Relaxed structures from a DFT study of the reaction SiMe2(NMe2)2 → SiMe2(NMe2)* + NMe2* (dissociative adsorption) on bare monoclinic HfO2(-111)

They can include metastable forms and reference structures, such as a clean host or a free molecule. Learned potentials proposed many of the starting structures, and made any amorphous part.

A slab (C6H18Hf36N2O72Si), relaxed in r2SCAN+rVV10 with the first 36 atoms held:
135
Lattice="11.8704 0 0 -4.9449 11.0328 0 0 0 27.5" pbc="T T F"
O 7.925 3.174 6
O 2.319 6.852 6
O -3.286 10.529 6
O 10.59 0.415 6.448
O 4.985 4.093 6.448
O -0.62 7.771 6.448
O 4.385 0.5 6.553
O -1.22 4.177 6.553
O 5.045 7.855 6.553
O 8.164 0.628 6.949
Hf 9.442 2.306 6.904
O 2.559 4.306 6.949
Hf 3.837 5.984 6.904
O -3.046 7.983 6.949
Hf -1.768 9.662 6.904
O 1.771 1.988 7.136
O 8.036 5.665 7.136
O 2.431 9.343 7.136
Hf 3.791 2.556 7.16
Hf -1.815 6.234 7.16
Hf 4.451 9.911 7.16
Hf 6.25 0.095 7.445
Hf 0.579 0.316 7.425
Hf 0.645 3.773 7.445
Hf 6.844 3.994 7.425
Hf 6.91 7.45 7.445
Hf 1.239 7.671 7.425
O 5.826 2.099 7.943
O 0.221 5.776 7.943
O 6.486 9.454 7.943
O -0.571 2.208 8.154
O 5.695 5.886 8.154
O 0.089 9.564 8.154
O 8.513 3.061 8.492
O 2.908 6.738 8.492
O -2.697 10.416 8.492
O 3.732 2.89 9.138
O -1.869 6.561 9.13
O 4.4 10.254 9.127
O 6.63 0.188 9.502
O 1.039 3.855 9.501
O 7.298 7.53 9.494
O 0.229 0.264 9.736
O 6.493 3.941 9.73
O 0.883 7.616 9.738
Hf -0.112 5.695 10.029
Hf 6.146 9.378 10.029
Hf 5.471 2.034 10.055
O 4.211 0.427 10.215
O -1.392 4.108 10.192
O 4.877 7.788 10.194
Hf -0.285 2.244 10.263
Hf 5.979 5.913 10.268
Hf 0.37 9.601 10.293
Hf 8.539 3.536 10.498
Hf 2.932 7.219 10.487
Hf -2.668 10.879 10.502
O 9.645 1.673 10.573
O 4.037 5.356 10.569
O -1.577 9.015 10.56
Hf 8.369 0.085 10.731
Hf -2.838 7.423 10.735
Hf 2.796 3.752 10.771
O 8.025 5.509 11.048
O 2.428 9.202 11.019
O 1.76 1.833 11.061
O 7.22 1.924 11.285
O 1.619 5.594 11.279
O -3.997 9.26 11.276
O -1.087 6.552 11.644
O 5.173 10.237 11.638
O 4.528 2.901 11.673
O -0.272 2.732 12.272
O 6.004 6.388 12.276
O 0.371 10.017 12.305
O 8.816 3.566 12.627
O 3.21 7.264 12.6
O -2.389 10.885 12.62
O 8.032 0.005 12.821
O -3.177 7.347 12.827
O 2.436 3.699 12.865
Hf 1.4 1.765 13.287
Hf 7.596 2 13.334
Hf 7.669 5.454 13.344
Hf 1.996 5.698 13.322
Hf 2.071 9.13 13.299
Hf -3.601 9.344 13.324
O 0.213 0.109 13.624
Hf -1.145 6.889 13.611
Hf 5.12 10.58 13.602
Hf 4.45 3.224 13.739
O 6.492 3.782 13.696
O 0.872 7.461 13.656
Hf 5.068 7.169 13.844
O 6.358 8.837 13.837
O 5.678 1.455 13.857
Hf -1.187 3.464 13.869
O 0.087 5.145 13.853
Hf -0.548 10.819 13.963
O 9.469 1.6 14.231
O 3.223 1.655 14.233
O 3.854 5.354 14.24
O -2.346 5.354 14.338
O -1.748 8.918 14.261
O 3.935 9.04 14.316
O 0.338 2.585 14.766
O 6.591 6.304 14.768
O 1.067 9.944 14.755
H 6.908 0.383 16.034
H 2.084 0.991 16.152
H 7.275 2.112 16.242
H 2.354 2.965 16.156
N 4.49 3.14 16.239
H 5.157 5.135 16.304
N 4.024 0.13 16.408
H 2.985 4.601 16.354
H -2.817 10.261 16.353
H 6.446 3.975 16.464
C 3.12 3.56 16.649
C 2.568 0.176 16.68
C 6.779 1.248 16.69
H -0.835 9.079 16.674
C 5.421 4.183 16.756
Si 4.964 1.562 16.978
H 0.674 9.897 17.044
C -0.406 9.969 17.137
H 7.292 1.053 17.635
H 2.99 3.499 17.735
H 2.362 0.271 17.753
H 5.36 4.274 17.846
H -0.704 9.999 18.191
C 4.657 1.688 18.824
H 3.604 1.722 19.103
H 5.138 2.575 19.242
H 5.103 0.825 19.323

A slab (C6H18Hf36N2O72Si), relaxed in r2SCAN+rVV10 with the first 36 atoms held:
135
Lattice="11.8704 0 0 -4.9449 11.0328 0 0 0 27.5" pbc="T T F"
O 7.925 3.174 6
O 2.319 6.852 6
O -3.286 10.529 6
O 10.59 0.415 6.448
O 4.985 4.093 6.448
O -0.62 7.771 6.448
O 4.385 0.5 6.553
O -1.22 4.177 6.553
O 5.045 7.855 6.553
O 8.164 0.628 6.949
Hf 9.442 2.306 6.904
O 2.559 4.306 6.949
Hf 3.837 5.984 6.904
O -3.046 7.983 6.949
Hf -1.768 9.662 6.904
O 1.771 1.988 7.136
O 8.036 5.665 7.136
O 2.431 9.343 7.136
Hf 3.791 2.556 7.16
Hf -1.815 6.234 7.16
Hf 4.451 9.911 7.16
Hf 6.25 0.095 7.445
Hf 0.579 0.316 7.425
Hf 0.645 3.773 7.445
Hf 6.844 3.994 7.425
Hf 6.91 7.45 7.445
Hf 1.239 7.671 7.425
O 5.826 2.099 7.943
O 0.221 5.776 7.943
O 6.486 9.454 7.943
O -0.571 2.208 8.154
O 5.695 5.886 8.154
O 0.089 9.564 8.154
O 8.513 3.061 8.492
O 2.908 6.738 8.492
O -2.697 10.416 8.492
O 3.735 2.881 9.131
O -1.865 6.57 9.127
O 4.389 10.238 9.136
O 6.643 0.179 9.499
O 1.032 3.855 9.496
O 7.288 7.535 9.503
O 0.226 0.265 9.726
O 6.489 3.939 9.738
O 0.89 7.616 9.734
Hf 5.496 2.018 10.03
Hf -0.119 5.698 10.029
Hf 6.133 9.389 10.051
O 4.216 0.431 10.194
O -1.39 4.109 10.195
O 4.878 7.78 10.238
Hf -0.29 2.236 10.268
Hf 5.976 5.918 10.303
Hf 0.376 9.595 10.262
Hf 8.535 3.541 10.494
Hf 2.938 7.202 10.502
Hf -2.668 10.891 10.49
O 9.639 1.681 10.562
O 4.022 5.34 10.552
O -1.561 9.023 10.57
Hf 2.769 3.747 10.734
Hf -2.84 7.433 10.729
Hf 8.393 0.08 10.764
O 1.757 1.83 11.047
O 8.03 5.521 11.036
O 2.422 9.186 11.055
O 7.222 1.919 11.285
O 1.612 5.589 11.28
O -3.977 9.28 11.26
O 4.525 2.887 11.643
O -1.092 6.553 11.638
O 5.182 10.275 11.655
O -0.269 2.712 12.28
O 5.948 6.271 12.328
O 0.393 10.08 12.268
O 8.815 3.571 12.614
O 3.216 7.228 12.639
O -2.387 10.915 12.618
O 2.42 3.665 12.821
O -3.183 7.353 12.815
O 8.039 0.012 12.854
Hf 1.408 1.774 13.328
Hf 7.608 2.009 13.339
Hf 7.657 5.456 13.333
Hf 2.002 5.663 13.324
Hf 2.061 9.123 13.291
Hf -3.617 9.352 13.308
O 0.224 0.101 13.639
Hf 4.465 3.208 13.61
Hf -1.15 6.895 13.602
O 0.867 7.459 13.611
O 6.491 3.776 13.723
O 6.306 8.781 13.664
Hf 5.126 10.559 13.703
O 5.69 1.455 13.833
O 0.095 5.147 13.85
Hf -1.199 3.476 13.859
Hf -0.536 10.817 13.856
Hf 5.046 7.153 13.968
O 3.869 5.221 14.233
O -1.749 8.944 14.223
O 9.453 1.639 14.266
O 3.258 1.675 14.33
O -2.331 5.356 14.321
O 3.872 9.044 14.3
O 0.328 2.599 14.77
O 6.676 6.342 14.782
O 0.976 9.926 14.758
H -3.988 10.151 15.772
H 7.17 8.507 15.948
H 2.369 7.74 15.972
H -0.304 1.064 16.222
H 2.892 6.043 16.216
N 5.816 10.141 16.192
C 7.157 9.535 16.32
H 2.487 10.251 16.259
N 4.438 7.457 16.434
C 3.005 7.075 16.557
H 9.884 0.974 16.713
H 5.09 5.48 16.716
C 10.845 0.471 16.789
Si 4.609 9.147 17.079
C 5.213 6.449 17.2
H 6.273 6.685 17.179
C 3.009 10.071 17.199
H 7.5 9.54 17.362
H 2.665 7.115 17.6
H 3.198 11.026 17.696
H 11.16 0.431 17.838
H 2.318 9.522 17.844
H 4.862 6.379 18.235
C 5.218 8.966 18.845
H 6.173 8.453 18.959
H 5.305 9.95 19.312
H 4.479 8.408 19.426

A slab (C6H18Hf36N2O72Si), relaxed in r2SCAN+rVV10 with the first 36 atoms held:
135
Lattice="11.8704 0 0 -4.9449 11.0328 0 0 0 27.5" pbc="T T F"
O 7.925 3.174 6
O 2.319 6.852 6
O -3.286 10.529 6
O 10.59 0.415 6.448
O 4.985 4.093 6.448
O -0.62 7.771 6.448
O 4.385 0.5 6.553
O -1.22 4.177 6.553
O 5.045 7.855 6.553
O 8.164 0.628 6.949
Hf 9.442 2.306 6.904
O 2.559 4.306 6.949
Hf 3.837 5.984 6.904
O -3.046 7.983 6.949
Hf -1.768 9.662 6.904
O 1.771 1.988 7.136
O 8.036 5.665 7.136
O 2.431 9.343 7.136
Hf 3.791 2.556 7.16
Hf -1.815 6.234 7.16
Hf 4.451 9.911 7.16
Hf 6.25 0.095 7.445
Hf 0.579 0.316 7.425
Hf 0.645 3.773 7.445
Hf 6.844 3.994 7.425
Hf 6.91 7.45 7.445
Hf 1.239 7.671 7.425
O 5.826 2.099 7.943
O 0.221 5.776 7.943
O 6.486 9.454 7.943
O -0.571 2.208 8.154
O 5.695 5.886 8.154
O 0.089 9.564 8.154
O 8.513 3.061 8.492
O 2.908 6.738 8.492
O -2.697 10.416 8.492
O 3.735 2.908 9.131
O -1.865 6.576 9.13
O 4.402 10.246 9.126
O 6.634 0.177 9.493
O 1.038 3.86 9.5
O 7.298 7.538 9.5
O 0.228 0.265 9.731
O 6.491 3.951 9.738
O 0.884 7.617 9.732
Hf -0.116 5.697 10.029
Hf 6.153 9.378 10.029
Hf 5.469 2.042 10.052
O 4.208 0.429 10.174
O -1.39 4.108 10.182
O 4.873 7.789 10.198
Hf -0.278 2.246 10.271
Hf 5.974 5.929 10.308
Hf 0.375 9.6 10.261
Hf 8.541 3.532 10.483
Hf 2.934 7.218 10.493
Hf -2.668 10.898 10.497
O 9.653 1.671 10.574
O 4.039 5.361 10.604
O -1.563 9.026 10.583
Hf 8.372 0.082 10.72
Hf -2.833 7.44 10.734
Hf 2.79 3.743 10.771
O 1.76 1.836 11.049
O 8.041 5.515 11.032
O 2.418 9.195 11.032
O 7.238 1.915 11.245
O 1.616 5.602 11.279
O -3.989 9.273 11.277
O -1.097 6.549 11.647
O 5.182 10.239 11.637
O 4.491 2.862 11.66
O -0.247 2.743 12.279
O 6.038 6.433 12.318
O 0.407 10.119 12.263
O 8.86 3.584 12.61
O 3.217 7.281 12.635
O -2.385 10.92 12.613
O 8.028 0.022 12.799
O -3.185 7.352 12.832
O 2.42 3.686 12.861
Hf 7.696 5.416 13.242
Hf 1.434 1.787 13.337
Hf 7.602 2.003 13.293
O 6.474 3.79 13.307
Hf 1.973 5.693 13.314
Hf 2.049 9.165 13.313
Hf -3.608 9.356 13.324
O 0.221 0.109 13.619
Hf -1.158 6.909 13.613
O 0.854 7.491 13.589
Hf 5.131 10.606 13.593
Hf 4.498 3.287 13.728
O 5.716 1.491 13.856
Hf -1.174 3.47 13.871
O 0.083 5.17 13.886
Hf 4.976 7.202 13.916
O 6.369 8.799 13.893
Hf -0.532 10.86 13.85
O 9.485 1.599 14.202
O 3.819 5.32 14.192
O -1.748 8.959 14.222
O 3.275 1.665 14.31
O -2.359 5.359 14.315
O 3.909 9.104 14.274
O 0.339 2.59 14.773
O 6.515 6.002 14.82
O 0.978 9.967 14.763
H 7.509 3.353 15.702
N 5.446 3.787 15.969
H 6.477 1.93 16.064
N 4.831 7.114 16.199
C 6.649 2.988 16.28
H 2.877 7.915 16.254
H 4.179 2.159 16.43
H 8.469 5.493 16.433
H 2.967 6.138 16.421
H 6.484 8.426 16.405
Si 5.928 5.579 16.516
H 3.41 3.74 16.579
H 4.892 9.189 16.578
C 3.441 7.082 16.69
C 4.336 3.189 16.754
C 5.481 8.296 16.807
C 7.707 5.792 17.152
H 6.937 3.072 17.335
H 7.867 6.86 17.336
H 4.533 3.178 17.826
H 3.398 7.187 17.777
H 5.539 8.196 17.895
H 7.883 5.288 18.103
C 5.231 5.388 18.326
H 4.161 5.245 18.48
H 5.742 4.57 18.843
H 5.515 6.294 18.873

A slab (C6H18Hf36N2O72Si), relaxed in r2SCAN+rVV10 with the first 36 atoms held:
135
Lattice="11.8704 0 0 -4.9449 11.0328 0 0 0 27.5" pbc="T T F"
O 7.924 3.174 6
O 2.319 6.852 6
O -3.286 10.529 6
O 10.59 0.416 6.448
O 4.985 4.093 6.448
O -0.62 7.771 6.448
O 4.385 0.5 6.553
O -1.22 4.177 6.553
O 5.045 7.855 6.553
O 8.164 0.628 6.949
Hf 9.442 2.306 6.904
O 2.559 4.306 6.949
Hf 3.837 5.984 6.904
O -3.046 7.983 6.949
Hf -1.768 9.662 6.904
O 1.771 1.988 7.136
O 8.036 5.665 7.136
O 2.431 9.343 7.136
Hf 3.79 2.556 7.16
Hf -1.815 6.234 7.16
Hf 4.451 9.911 7.16
Hf 6.25 0.095 7.445
Hf 0.579 0.316 7.425
Hf 0.645 3.773 7.445
Hf 6.844 3.994 7.425
Hf 6.91 7.45 7.445
Hf 1.239 7.671 7.425
O 5.826 2.098 7.943
O 0.221 5.776 7.943
O 6.486 9.454 7.943
O -0.571 2.208 8.154
O 5.695 5.886 8.154
O 0.09 9.564 8.154
O 8.513 3.06 8.492
O 2.908 6.738 8.492
O -2.697 10.416 8.492
O 3.736 2.881 9.131
O -1.865 6.571 9.127
O 4.39 10.238 9.136
O 6.643 0.179 9.499
O 1.032 3.855 9.496
O 7.288 7.535 9.503
O 0.226 0.265 9.726
O 6.49 3.939 9.738
O 0.89 7.616 9.734
Hf 5.496 2.018 10.03
Hf -0.119 5.698 10.03
Hf 6.133 9.389 10.051
O 4.216 0.431 10.194
O -1.39 4.11 10.194
O 4.878 7.78 10.237
Hf -0.29 2.237 10.268
Hf 5.977 5.918 10.303
Hf 0.377 9.595 10.262
Hf 8.535 3.541 10.494
Hf 2.938 7.203 10.502
Hf -2.668 10.891 10.49
O 9.639 1.681 10.563
O 4.023 5.34 10.552
O -1.561 9.023 10.57
Hf 2.769 3.748 10.734
Hf -2.84 7.433 10.729
Hf 8.393 0.08 10.765
O 1.758 1.83 11.047
O 8.03 5.521 11.035
O 2.422 9.186 11.056
O 7.222 1.919 11.285
O 1.612 5.589 11.28
O -3.977 9.28 11.26
O 4.525 2.887 11.643
O -1.092 6.553 11.638
O 5.182 10.274 11.655
O -0.268 2.714 12.279
O 5.949 6.273 12.327
O 0.393 10.081 12.268
O 8.815 3.571 12.613
O 3.217 7.229 12.639
O -2.386 10.916 12.617
O 2.421 3.666 12.822
O -3.182 7.353 12.815
O 8.04 0.013 12.855
Hf 1.408 1.774 13.327
Hf 7.608 2.01 13.339
Hf 7.658 5.456 13.333
Hf 2.002 5.664 13.324
Hf 2.062 9.124 13.291
Hf -3.616 9.352 13.308
O 0.224 0.102 13.635
Hf 4.465 3.209 13.611
Hf -1.149 6.896 13.602
O 0.868 7.46 13.611
O 6.491 3.777 13.722
O 6.307 8.782 13.666
Hf 5.126 10.56 13.704
O 5.69 1.455 13.834
Hf -1.199 3.476 13.859
O 0.096 5.148 13.851
Hf -0.535 10.817 13.856
Hf 5.047 7.154 13.969
O 3.869 5.222 14.235
O -1.748 8.944 14.223
O 9.454 1.641 14.266
O 3.258 1.675 14.33
O -2.331 5.356 14.321
O 3.873 9.044 14.3
O 0.327 2.597 14.769
O 6.677 6.341 14.781
O 0.977 9.926 14.758
H -3.987 10.161 15.769
H 7.172 8.517 15.948
H 2.376 7.74 15.977
H -0.303 1.072 16.224
H 2.905 6.045 16.225
N 5.817 10.149 16.191
C 7.159 9.544 16.319
H 2.483 10.244 16.261
N 4.445 7.463 16.439
C 3.014 7.077 16.564
H 9.884 0.982 16.711
H 5.106 5.49 16.722
C 10.845 0.479 16.788
Si 4.613 9.155 17.081
C 5.224 6.459 17.206
H 6.284 6.7 17.185
C 3.01 10.074 17.2
H 7.503 9.55 17.36
H 2.675 7.119 17.607
H 8.142 0.001 17.687
H 11.157 0.439 17.839
H 2.325 9.527 17.853
H 4.874 6.389 18.241
C 5.222 8.979 18.848
H 6.182 8.476 18.963
H 5.296 9.963 19.315
H 4.487 8.412 19.426

A slab (C6H18Hf36N2O72Si), relaxed in r2SCAN+rVV10 with the first 36 atoms held:
135
Lattice="11.8704 0 0 -4.9449 11.0328 0 0 0 27.5" pbc="T T F"
O 7.925 3.174 6
O 2.319 6.852 6
O -3.286 10.529 6
O 10.59 0.415 6.448
O 4.985 4.093 6.448
O -0.62 7.771 6.448
O 4.385 0.5 6.553
O -1.22 4.177 6.553
O 5.045 7.855 6.553
O 8.164 0.628 6.949
Hf 9.442 2.306 6.904
O 2.559 4.306 6.949
Hf 3.837 5.984 6.904
O -3.046 7.983 6.949
Hf -1.768 9.662 6.904
O 1.771 1.988 7.136
O 8.036 5.665 7.136
O 2.431 9.343 7.136
Hf 3.791 2.556 7.16
Hf -1.815 6.234 7.16
Hf 4.451 9.911 7.16
Hf 6.25 0.095 7.445
Hf 0.579 0.316 7.425
Hf 0.645 3.773 7.445
Hf 6.844 3.994 7.425
Hf 6.91 7.45 7.445
Hf 1.239 7.671 7.425
O 5.826 2.099 7.943
O 0.221 5.776 7.943
O 6.486 9.454 7.943
O -0.571 2.208 8.154
O 5.695 5.886 8.154
O 0.089 9.564 8.154
O 8.513 3.061 8.492
O 2.908 6.738 8.492
O -2.697 10.416 8.492
O 3.739 2.869 9.132
O -1.864 6.584 9.126
O 4.383 10.254 9.136
O 6.642 0.175 9.513
O 1.033 3.855 9.492
O 7.294 7.535 9.502
O 0.227 0.268 9.728
O 6.491 3.931 9.739
O 0.893 7.634 9.736
Hf 5.509 2.008 10.032
Hf -0.121 5.705 10.025
Hf 6.109 9.401 10.075
O 4.217 0.43 10.228
O -1.394 4.119 10.182
O 4.87 7.769 10.191
Hf -0.288 2.241 10.264
Hf 5.985 5.917 10.263
Hf 0.373 9.617 10.305
Hf 8.538 3.54 10.496
Hf 2.937 7.196 10.471
Hf -2.677 10.888 10.489
O 9.646 1.69 10.577
O 4.033 5.338 10.554
O -1.567 9.033 10.575
Hf 2.769 3.749 10.726
Hf -2.846 7.44 10.729
Hf 8.442 0.068 10.812
O 1.752 1.832 11.048
O 8.033 5.524 11.024
O 2.426 9.186 11.071
O 7.228 1.903 11.305
O 1.607 5.595 11.263
O -3.982 9.286 11.277
O 4.526 2.882 11.642
O -1.085 6.573 11.634
O 5.158 10.219 11.662
O -0.278 2.751 12.265
O 5.999 6.357 12.276
O 0.399 10.045 12.356
O 8.796 3.603 12.608
O 3.205 7.222 12.579
O -2.366 10.924 12.63
O 2.423 3.697 12.804
O -3.182 7.356 12.823
O 3.092 11.027 12.938
Hf 2.161 9.062 13.212
Hf 1.36 1.798 13.311
Hf 7.597 2.007 13.349
Hf 7.678 5.455 13.33
Hf 1.991 5.675 13.316
Hf -3.637 9.356 13.319
O 0.23 0.114 13.627
Hf 4.455 3.241 13.595
O 6.469 3.781 13.648
Hf -1.138 6.915 13.592
O 0.892 7.493 13.659
O 0.087 5.182 13.831
O 6.363 8.787 13.82
O 5.673 1.451 13.916
Hf -1.225 3.502 13.851
Hf 5.089 7.13 13.866
Hf -0.651 10.887 13.894
Hf 5.127 10.582 13.976
O 3.852 5.27 14.226
O -1.725 8.955 14.216
O 3.227 1.716 14.255
O 9.445 1.739 14.257
O -2.334 5.382 14.322
O 3.886 8.902 14.299
O 0.325 2.652 14.749
O 6.599 6.255 14.775
O 1.108 9.917 14.837
N 5.342 10.515 16.041
H 11.035 1.448 16.199
H 4.699 8.545 16.411
Si 0.944 10.201 16.431
N -0.685 10.975 16.372
H 4.938 1.948 16.481
H 7.086 1.336 16.622
H -1.771 9.166 16.606
H -2.755 10.636 16.62
C 10.872 0.565 16.808
H 3.204 1.727 16.751
H 3.214 10.986 16.786
C 4.191 1.305 16.941
C 5.305 9.331 16.868
C -1.804 10.198 16.944
H 0.251 7.876 16.954
C 7.17 0.34 17.064
H 6.31 8.918 17.058
H -0.019 0.277 17.229
H 1.933 8.19 17.386
C 0.924 8.614 17.393
H 10.233 0.835 17.667
H 4.862 9.548 17.854
H 4.368 1.284 18.023
H -1.781 10.228 18.039
H 7.132 0.454 18.15
H 0.636 8.759 18.437

A slab (C6H18Hf36N2O72Si), relaxed in r2SCAN+rVV10 with the first 36 atoms held:
135
Lattice="11.8704 0 0 -4.9449 11.0328 0 0 0 27.5" pbc="T T F"
O 7.925 3.174 6
O 2.319 6.852 6
O -3.286 10.529 6
O 10.59 0.415 6.448
O 4.985 4.093 6.448
O -0.62 7.771 6.448
O 4.385 0.5 6.553
O -1.22 4.177 6.553
O 5.045 7.855 6.553
O 8.164 0.628 6.949
Hf 9.442 2.306 6.904
O 2.559 4.306 6.949
Hf 3.837 5.984 6.904
O -3.046 7.983 6.949
Hf -1.768 9.662 6.904
O 1.771 1.988 7.136
O 8.036 5.665 7.136
O 2.431 9.343 7.136
Hf 3.791 2.556 7.16
Hf -1.815 6.234 7.16
Hf 4.451 9.911 7.16
Hf 6.25 0.095 7.445
Hf 0.579 0.316 7.425
Hf 0.645 3.773 7.445
Hf 6.844 3.994 7.425
Hf 6.91 7.45 7.445
Hf 1.239 7.671 7.425
O 5.826 2.099 7.943
O 0.221 5.776 7.943
O 6.486 9.454 7.943
O -0.571 2.208 8.154
O 5.695 5.886 8.154
O 0.089 9.564 8.154
O 8.513 3.061 8.492
O 2.908 6.738 8.492
O -2.697 10.416 8.492
O 3.739 2.889 9.127
O -1.881 6.581 9.135
O 4.398 10.235 9.131
O 6.636 0.174 9.5
O 1.028 3.857 9.498
O 7.307 7.533 9.506
O 0.222 0.252 9.737
O 6.498 3.948 9.734
O 0.893 7.637 9.732
Hf 5.489 2.026 10.026
Hf 6.164 9.362 10.032
Hf -0.151 5.728 10.069
O 4.219 0.434 10.224
O -1.398 4.101 10.185
O 4.876 7.786 10.19
Hf -0.284 2.243 10.256
Hf 5.994 5.93 10.273
Hf 0.359 9.604 10.31
Hf 8.54 3.539 10.496
Hf 2.938 7.201 10.469
Hf -2.677 10.889 10.491
O 9.639 1.664 10.558
O 4.046 5.352 10.566
O -1.571 9.046 10.586
Hf 8.384 0.086 10.724
Hf 2.76 3.766 10.721
Hf -2.78 7.405 10.817
O 1.759 1.841 11.021
O 8.025 5.515 11.08
O 2.423 9.187 11.054
O 7.21 1.905 11.273
O 1.631 5.615 11.258
O -3.982 9.266 11.302
O 4.52 2.898 11.631
O 5.173 10.223 11.644
O -1.093 6.558 11.654
O -0.28 2.706 12.258
O 6.003 6.42 12.284
O 0.395 10.036 12.366
O 8.807 3.521 12.592
O 3.227 7.268 12.605
O -2.387 10.962 12.618
O 2.414 3.698 12.798
O 3.079 11.021 12.819
O -3.152 7.363 12.941
Hf 2.137 9.063 13.215
Hf 1.369 1.81 13.304
Hf 7.594 1.985 13.319
Hf 7.69 5.446 13.345
Hf 1.972 5.688 13.31
Hf -3.616 9.371 13.341
O 0.203 0.124 13.613
Hf 4.456 3.254 13.584
O 6.477 3.779 13.631
O 0.906 7.486 13.642
Hf 5.119 10.582 13.606
O 0.079 5.126 13.745
Hf -1.215 3.482 13.844
O 5.676 1.46 13.874
Hf -1.127 6.915 13.926
Hf 5.092 7.142 13.88
O 6.351 8.841 13.892
Hf -0.667 10.901 13.902
O 9.462 1.577 14.214
O 3.858 5.281 14.207
O 3.232 1.732 14.255
O 9.485 5.234 14.312
O 3.91 9.04 14.331
O -1.777 9.107 14.276
O 0.314 2.61 14.759
O 6.587 6.26 14.784
O 1.142 9.951 14.845
N -0.774 6.829 15.981
H 1.243 6.252 16.093
H 7.121 1.734 16.163
H -2.805 7.296 16.325
N 4.397 0.116 16.375
H 4.926 2.166 16.448
Si 1.122 10.49 16.382
H 8.307 0.473 16.514
H 0.104 4.946 16.477
C 0.276 6.034 16.568
C 7.292 0.816 16.73
H -1.418 9.243 16.658
H -2.553 10.603 16.75
H 3.217 1.822 16.751
C -1.974 6.751 16.79
C 4.234 1.473 16.926
H -2.324 5.714 16.924
C -1.546 10.262 17.012
H 0.591 8.361 17.456
H 2.325 8.689 17.512
H 0.403 6.248 17.64
C 1.335 9.139 17.621
H 7.264 1.09 17.788
H -1.818 7.182 17.793
H 4.432 1.482 18.005
H -1.452 10.291 18.104
H 1.249 9.51 18.645

A slab (C6H18Hf36N2O72Si), relaxed in r2SCAN+rVV10 with the first 36 atoms held:
135
Lattice="11.8704 0 0 -4.9449 11.0328 0 0 0 27.5" pbc="T T F"
O 7.924 3.174 6
O 2.319 6.852 6
O -3.286 10.529 6
O 10.59 0.416 6.448
O 4.985 4.093 6.448
O -0.62 7.771 6.448
O 4.385 0.5 6.553
O -1.22 4.177 6.553
O 5.045 7.855 6.553
O 8.164 0.628 6.949
Hf 9.442 2.306 6.904
O 2.559 4.306 6.949
Hf 3.837 5.984 6.904
O -3.046 7.983 6.949
Hf -1.768 9.662 6.904
O 1.771 1.988 7.136
O 8.036 5.665 7.136
O 2.431 9.343 7.136
Hf 3.79 2.556 7.16
Hf -1.815 6.234 7.16
Hf 4.451 9.911 7.16
Hf 6.25 0.095 7.445
Hf 0.579 0.316 7.425
Hf 0.645 3.773 7.445
Hf 6.844 3.994 7.425
Hf 6.91 7.45 7.445
Hf 1.239 7.671 7.425
O 5.826 2.098 7.943
O 0.221 5.776 7.943
O 6.486 9.454 7.943
O -0.571 2.208 8.154
O 5.695 5.886 8.154
O 0.09 9.564 8.154
O 8.513 3.06 8.492
O 2.908 6.738 8.492
O -2.697 10.416 8.492
O 3.739 2.869 9.132
O -1.864 6.584 9.126
O 4.383 10.255 9.136
O 6.642 0.175 9.513
O 1.034 3.855 9.492
O 7.293 7.535 9.501
O 0.228 0.268 9.728
O 6.492 3.931 9.739
O 0.893 7.634 9.737
Hf 5.509 2.008 10.032
Hf -0.121 5.705 10.025
Hf 6.109 9.401 10.075
O 4.217 0.43 10.228
O -1.394 4.119 10.182
O 4.87 7.769 10.191
Hf -0.288 2.241 10.264
Hf 5.986 5.917 10.264
Hf 0.373 9.617 10.305
Hf 8.538 3.54 10.496
Hf 2.937 7.196 10.471
Hf -2.677 10.888 10.489
O 9.646 1.69 10.578
O 4.033 5.338 10.555
O -1.567 9.033 10.576
Hf 2.769 3.749 10.727
Hf -2.845 7.44 10.729
Hf 8.442 0.069 10.812
O 1.752 1.833 11.048
O 8.033 5.524 11.024
O 2.427 9.187 11.071
O 7.229 1.904 11.306
O 1.607 5.595 11.263
O -3.982 9.286 11.277
O 4.526 2.882 11.641
O -1.085 6.572 11.635
O 5.159 10.22 11.662
O -0.278 2.75 12.265
O 5.999 6.356 12.276
O 0.399 10.046 12.356
O 8.796 3.603 12.608
O 3.206 7.222 12.579
O -2.366 10.924 12.63
O 2.423 3.698 12.805
O -3.182 7.356 12.823
O 3.093 11.028 12.938
Hf 2.162 9.062 13.212
Hf 1.36 1.798 13.31
Hf 7.598 2.008 13.349
Hf 7.679 5.456 13.331
Hf 1.991 5.675 13.316
Hf -3.637 9.355 13.32
O 0.231 0.115 13.63
Hf 4.456 3.241 13.594
O 6.469 3.781 13.649
Hf -1.138 6.915 13.592
O 0.893 7.494 13.66
O 0.087 5.183 13.832
O 6.363 8.787 13.821
O 5.674 1.451 13.917
Hf -1.225 3.502 13.852
Hf 5.089 7.129 13.866
Hf -0.651 10.886 13.894
Hf 5.128 10.582 13.976
O 3.853 5.271 14.227
O -1.725 8.956 14.217
O 3.227 1.715 14.254
O 9.446 1.741 14.257
O -2.334 5.382 14.322
O 3.886 8.902 14.299
O 0.327 2.654 14.748
O 6.6 6.255 14.775
O 1.109 9.918 14.837
N 5.335 10.517 16.042
H 11.073 1.434 16.186
H 4.667 8.556 16.416
Si 0.963 10.233 16.427
N -0.676 10.984 16.374
H 4.922 1.965 16.484
H 7.065 1.392 16.563
H -1.736 9.16 16.608
H -2.738 10.616 16.638
H 8.169 0.033 16.733
H 3.19 1.723 16.749
C 10.881 0.562 16.803
C 4.181 1.312 16.943
C 5.262 9.344 16.882
C 7.177 0.406 17.019
H 0.321 7.906 17.001
C -1.779 10.189 16.952
H 6.258 8.929 17.111
H -0.022 0.255 17.239
H 1.999 8.263 17.412
C 0.982 8.666 17.421
H 10.24 0.857 17.651
H 4.789 9.578 17.851
H 4.355 1.294 18.025
H -1.747 10.213 18.047
H 7.154 0.538 18.104
H 0.701 8.826 18.464
